Relaxed structures from a DFT study of the gas-phase ligand exchange MoCl4 + Al(CH3)3 → Mo(CH3)Cl3 + Al(CH3)2Cl

They can include metastable forms and fragments. Learned potentials proposed many of the starting structures.

A free molecule (1 C, 3 Cl, 3 H and 1 Mo atoms, triplet), relaxed in ωB97X-D3(BJ):
8
pbc="F F F"
Mo 0.644 -0.608 0.393
C -0.725 0.684 -0.441
H -1.721 0.211 -0.445
H -0.424 0.918 -1.477
H -0.76 1.614 0.152
Cl 0.561 -2.396 -0.945
Cl -0.142 -0.951 2.457
Cl 2.566 0.528 0.307

A free molecule (1 C, 3 Cl, 3 H and 1 Mo atoms, singlet), relaxed in ωB97X-D3(BJ):
8
pbc="F F F"
Mo 0.639 -0.61 0.391
C -0.72 0.689 -0.441
H -1.721 0.222 -0.449
H -0.417 0.929 -1.474
H -0.753 1.616 0.158
Cl 0.577 -2.415 -0.918
Cl -0.156 -0.971 2.445
Cl 2.55 0.539 0.29

The products' complex (1 Al, 3 C, 4 Cl, 9 H and 1 Mo atoms, triplet), relaxed in ωB97X-D3(BJ):
18
pbc="F F F"
Mo -1.115 -0.917 1.649
Cl -1.669 -0.033 3.624
Cl -1.615 -3.095 2.081
Cl -0.381 1.428 1.01
Cl 0.984 -1.498 0.719
Al 1.174 0.573 -0.365
C 0.395 0.283 -2.119
H -0.602 -0.184 -2.06
H 0.277 1.235 -2.665
H 1.03 -0.372 -2.74
C 2.932 1.27 0.061
H 3.036 2.318 -0.269
H 3.128 1.244 1.145
H 3.728 0.692 -0.438
C -2.633 -0.723 0.275
H -2.724 0.288 -0.144
H -2.374 -1.454 -0.514
H -3.571 -1.055 0.749

An intermediate (1 Al, 3 C, 4 Cl, 9 H and 1 Mo atoms, triplet), relaxed in ωB97X-V:
18
pbc="F F F"
Mo -1.37 1.369 -0.158
Cl -1.552 1.944 -2.361
Cl -1.477 3.489 0.613
Cl -0.762 0.438 2.239
Cl -3.431 0.529 0.286
Al 0.315 -0.572 0.607
C 0.897 1.248 -0.317
H 0.767 2.313 -0.581
H 1.629 1.291 0.515
H 1.359 0.775 -1.201
C 1.821 -1.708 1.025
H 1.485 -2.676 1.435
H 2.484 -1.247 1.777
H 2.429 -1.926 0.129
C -1.015 -1.134 -0.773
H -1.655 -0.604 -1.499
H -0.264 -1.629 -1.423
H -1.66 -1.902 -0.313

An intermediate (1 Al, 3 C, 4 Cl, 9 H and 1 Mo atoms, triplet), relaxed in ωB97X-D3(BJ):
18
pbc="F F F"
Mo -1.518 -1.614 -0.52
Cl 0.056 -2.811 -1.553
Cl -2.484 -2.462 1.303
Cl -3.211 -2.189 -1.941
Cl -1.868 0.629 -1.018
Al 0.264 0.727 -0.048
C 0.154 2.17 1.252
H 0.069 3.153 0.759
H -0.715 2.06 1.922
H 1.055 2.206 1.889
C 1.465 0.677 -1.577
H 1.239 -0.137 -2.284
H 2.514 0.546 -1.257
H 1.419 1.625 -2.14
C 0.203 -1.014 1.059
H 0.272 -2.109 1.072
H 1.288 -0.759 1.049
H -0.202 -0.699 2.031
